Relaxed structures from a DFT study of Al(N(CH3)2)2Cl adsorbed on Al-terminated γ-TiAl(110)

They can include metastable forms and reference structures, such as a clean host or a free molecule. Learned potentials proposed many of the starting structures, and made any amorphous part.

A slab (Al49C4ClH12N2Ti36), relaxed in rev-vdW-DF2 with the first 48 atoms held:
104
Lattice="12.1905 0 0 -4.0635 11.2331 0 0 0 25" pbc="T T F"
Al 0 1.404 6
Al 4.064 1.404 6
Al 8.127 1.404 6
Al 0 4.212 6
Al 4.064 4.212 6
Al 8.127 4.212 6
Al 0 7.021 6
Al 4.064 7.021 6
Al 8.127 7.021 6
Al 0 9.829 6
Al 4.064 9.829 6
Al 8.127 9.829 6
Ti 2.032 0 7.404
Ti 6.095 0 7.404
Ti 10.159 0 7.404
Ti 2.032 2.808 7.404
Ti 6.095 2.808 7.404
Ti 10.159 2.808 7.404
Ti -2.032 5.617 7.404
Ti 2.032 5.617 7.404
Ti 6.095 5.617 7.404
Ti -2.032 8.425 7.404
Ti 2.032 8.425 7.404
Ti 6.095 8.425 7.404
Al 0 1.404 8.808
Al 4.064 1.404 8.808
Al 8.127 1.404 8.808
Al 0 4.212 8.808
Al 4.064 4.212 8.808
Al 8.127 4.212 8.808
Al 0 7.021 8.808
Al 4.064 7.021 8.808
Al 8.127 7.021 8.808
Al 0 9.829 8.808
Al 4.064 9.829 8.808
Al 8.127 9.829 8.808
Ti 2.032 0 10.212
Ti 6.095 0 10.212
Ti 10.159 0 10.212
Ti 2.032 2.808 10.212
Ti 6.095 2.808 10.212
Ti 10.159 2.808 10.212
Ti -2.032 5.617 10.212
Ti 2.032 5.617 10.212
Ti 6.095 5.617 10.212
Ti -2.032 8.425 10.212
Ti 2.032 8.425 10.212
Ti 6.095 8.425 10.212
Al 0.001 1.401 11.635
Al 4.071 1.394 11.629
Al 8.119 1.392 11.629
Al -0.001 4.211 11.634
Al 4.061 4.213 11.629
Al 8.13 4.213 11.625
Al 0.001 7.022 11.628
Al 4.061 7.026 11.626
Al 8.128 7.031 11.635
Al 8.128 9.825 11.644
Al 0.011 9.832 11.658
Al 4.053 9.833 11.658
Ti 2.035 2.806 13.046
Ti 6.098 2.815 12.998
Ti 10.154 2.803 13.043
Ti 2.035 5.616 13.036
Ti 6.11 5.618 13.024
Ti 10.14 5.614 13.034
Ti -2.009 8.43 13.073
Ti 2.033 8.428 13.075
Ti 6.072 8.434 13.072
Ti -2.032 11.227 13.054
Ti 6.099 11.227 13.055
Ti 2.029 11.215 13.155
Al 4.076 1.434 14.328
Al 8.117 1.43 14.323
Al 4.076 4.209 14.348
Al -0.011 6.984 14.325
Al 4.076 6.989 14.326
Al 0 1.404 14.368
Al -0.005 4.208 14.35
Al 8.12 4.21 14.354
Al 8.123 7.025 14.363
Al 8.128 9.828 14.394
Al -0.064 9.804 14.576
Al 4.128 9.805 14.578
Al 2.029 10.943 16.009
N 0.34 9.987 16.539
N 3.725 10 16.541
H 1.052 7.989 16.742
H 3.307 0.58 16.76
H 8.869 0.605 16.753
H 3.037 7.994 16.757
H -1.635 10.342 17.245
H 5.699 10.377 17.238
C 4.706 10.86 17.246
H -0.602 8.257 17.343
C 0.407 8.704 17.269
C 3.673 8.721 17.28
C -0.646 10.835 17.251
Cl 6.083 1.439 17.373
H 4.686 8.288 17.358
H 0.794 8.848 18.293
H 3.282 8.868 18.302
H -0.33 11.013 18.291
H 4.391 11.039 18.287

A slab (Al49C4ClH12N2Ti36), relaxed in rev-vdW-DF2 with the first 48 atoms held:
104
Lattice="12.1905 0 0 -4.0635 11.2331 0 0 0 25" pbc="T T F"
Al 0 1.404 6
Al 4.064 1.404 6
Al 8.127 1.404 6
Al 0 4.212 6
Al 4.064 4.212 6
Al 8.127 4.212 6
Al 0 7.021 6
Al 4.064 7.021 6
Al 8.127 7.021 6
Al 0 9.829 6
Al 4.064 9.829 6
Al 8.127 9.829 6
Ti 2.032 0 7.404
Ti 6.095 0 7.404
Ti 10.159 0 7.404
Ti 2.032 2.808 7.404
Ti 6.095 2.808 7.404
Ti 10.159 2.808 7.404
Ti -2.032 5.617 7.404
Ti 2.032 5.617 7.404
Ti 6.095 5.617 7.404
Ti -2.032 8.425 7.404
Ti 2.032 8.425 7.404
Ti 6.095 8.425 7.404
Al 0 1.404 8.808
Al 4.064 1.404 8.808
Al 8.127 1.404 8.808
Al 0 4.212 8.808
Al 4.064 4.212 8.808
Al 8.127 4.212 8.808
Al 0 7.021 8.808
Al 4.064 7.021 8.808
Al 8.127 7.021 8.808
Al 0 9.829 8.808
Al 4.064 9.829 8.808
Al 8.127 9.829 8.808
Ti 2.032 0 10.212
Ti 6.095 0 10.212
Ti 10.159 0 10.212
Ti 2.032 2.808 10.212
Ti 6.095 2.808 10.212
Ti 10.159 2.808 10.212
Ti -2.032 5.617 10.212
Ti 2.032 5.617 10.212
Ti 6.095 5.617 10.212
Ti -2.032 8.425 10.212
Ti 2.032 8.425 10.212
Ti 6.095 8.425 10.212
Al 0.001 1.414 11.647
Al 4.066 1.403 11.63
Al 4.071 4.205 11.648
Al 8.114 4.202 11.618
Al 0.007 7.008 11.64
Al 4.062 7.027 11.629
Al 8.127 7.02 11.621
Al 0 9.82 11.62
Al 4.065 9.839 11.634
Al 8.123 9.839 11.63
Al 8.121 1.409 11.659
Al 0.012 4.213 11.651
Ti 6.08 5.626 12.997
Ti 10.144 5.599 13.05
Ti -2.045 8.411 13.023
Ti 2.024 8.429 13.038
Ti 6.118 8.439 13.026
Ti -2.035 11.232 13.035
Ti 6.109 0.003 13.059
Ti 10.144 0.025 13.086
Ti 2.068 2.823 13.081
Ti 6.056 2.777 13.115
Ti 10.153 2.809 13.076
Ti 2.087 5.61 13.094
Al 8.095 4.226 14.288
Al 8.122 7.02 14.337
Al 4.078 7.062 14.338
Al -0.02 9.789 14.317
Al 4.074 9.825 14.344
Al 3.948 1.319 14.418
Al 0.017 1.415 14.387
Al 0.018 4.217 14.38
Al -0.002 7.006 14.351
Al 8.134 9.835 14.358
Al 8.175 1.424 14.602
Al 4.137 4.262 14.596
Al 5.91 2.489 15.853
H 6.543 5.334 16.391
N 4.852 4.046 16.528
N 7.6 1.762 16.575
Cl 4.438 0.935 16.835
H 8.505 3.691 16.782
H 2.889 10.984 16.848
C 5.682 5.15 17.05
H 2.978 3.162 17.051
H 5.102 6.091 17.101
C 8.456 2.722 17.306
C 7.56 0.507 17.362
H 9.49 2.342 17.384
C 3.699 3.887 17.448
H 8.585 0.114 17.486
H 3.186 4.86 17.553
H 6.045 4.916 18.067
H 8.066 2.898 18.324
H 7.125 0.679 18.362
H 4.023 3.55 18.447

A slab (Al49C4ClH12N2Ti36), relaxed in rev-vdW-DF2 with the first 48 atoms held:
104
Lattice="12.1905 0 0 -4.0635 11.2331 0 0 0 25" pbc="T T F"
Al 0 1.404 6
Al 4.064 1.404 6
Al 8.127 1.404 6
Al 0 4.212 6
Al 4.064 4.212 6
Al 8.127 4.212 6
Al 0 7.021 6
Al 4.064 7.021 6
Al 8.127 7.021 6
Al 0 9.829 6
Al 4.064 9.829 6
Al 8.127 9.829 6
Ti 2.032 0 7.404
Ti 6.095 0 7.404
Ti 10.159 0 7.404
Ti 2.032 2.808 7.404
Ti 6.095 2.808 7.404
Ti 10.159 2.808 7.404
Ti -2.032 5.617 7.404
Ti 2.032 5.617 7.404
Ti 6.095 5.617 7.404
Ti -2.032 8.425 7.404
Ti 2.032 8.425 7.404
Ti 6.095 8.425 7.404
Al 0 1.404 8.808
Al 4.064 1.404 8.808
Al 8.127 1.404 8.808
Al 0 4.212 8.808
Al 4.064 4.212 8.808
Al 8.127 4.212 8.808
Al 0 7.021 8.808
Al 4.064 7.021 8.808
Al 8.127 7.021 8.808
Al 0 9.829 8.808
Al 4.064 9.829 8.808
Al 8.127 9.829 8.808
Ti 2.032 0 10.212
Ti 6.095 0 10.212
Ti 10.159 0 10.212
Ti 2.032 2.808 10.212
Ti 6.095 2.808 10.212
Ti 10.159 2.808 10.212
Ti -2.032 5.617 10.212
Ti 2.032 5.617 10.212
Ti 6.095 5.617 10.212
Ti -2.032 8.425 10.212
Ti 2.032 8.425 10.212
Ti 6.095 8.425 10.212
Al 0.003 1.415 11.631
Al 4.064 1.415 11.625
Al 8.123 1.397 11.615
Al -0.01 4.218 11.645
Al 4.079 4.229 11.649
Al 8.118 4.217 11.65
Al -0.011 7.013 11.645
Al 4.078 7.009 11.649
Al 8.12 7.015 11.649
Al -0.001 9.82 11.629
Al 4.058 9.818 11.628
Al 8.133 9.836 11.614
Ti 2.057 0.014 13.017
Ti 6.088 2.807 13.033
Ti 6.095 8.428 13.031
Ti 2.004 11.226 13.022
Ti 6.1 11.227 13.015
Ti 2.044 2.832 13.056
Ti 10.14 2.8 13.053
Ti 2.02 5.617 13.077
Ti 10.117 5.615 13.085
Ti -2.046 8.43 13.052
Ti 2.034 8.404 13.057
Ti 6.176 5.618 13.192
Al 8.132 1.336 14.295
Al 0.002 1.414 14.344
Al 4.049 9.824 14.341
Al 8.154 9.898 14.296
Al 4.058 1.406 14.353
Al -0.027 4.21 14.382
Al 4.073 4.225 14.387
Al -0.031 7.018 14.383
Al 4.071 7.016 14.387
Al -0.006 9.824 14.355
Al 8.171 4.082 14.543
Al 8.177 7.151 14.544
Al 6.588 5.619 16.101
H 5.93 2.868 16.384
H 5.928 8.37 16.37
N 7.708 4.042 16.514
N 7.707 7.196 16.513
H 7.379 1.966 16.892
H 9.704 4.67 16.93
H 9.7 6.571 16.947
H 7.375 9.274 16.882
C 6.849 2.934 16.983
C 6.844 8.306 16.974
H 9.329 3.006 17.394
C 8.923 4.032 17.358
C 8.915 7.209 17.366
H -2.87 8.236 17.402
Cl 4.931 5.619 17.531
H 6.573 3.084 18.041
H 6.564 8.16 18.031
H 8.705 4.355 18.391
H 8.689 6.889 18.398
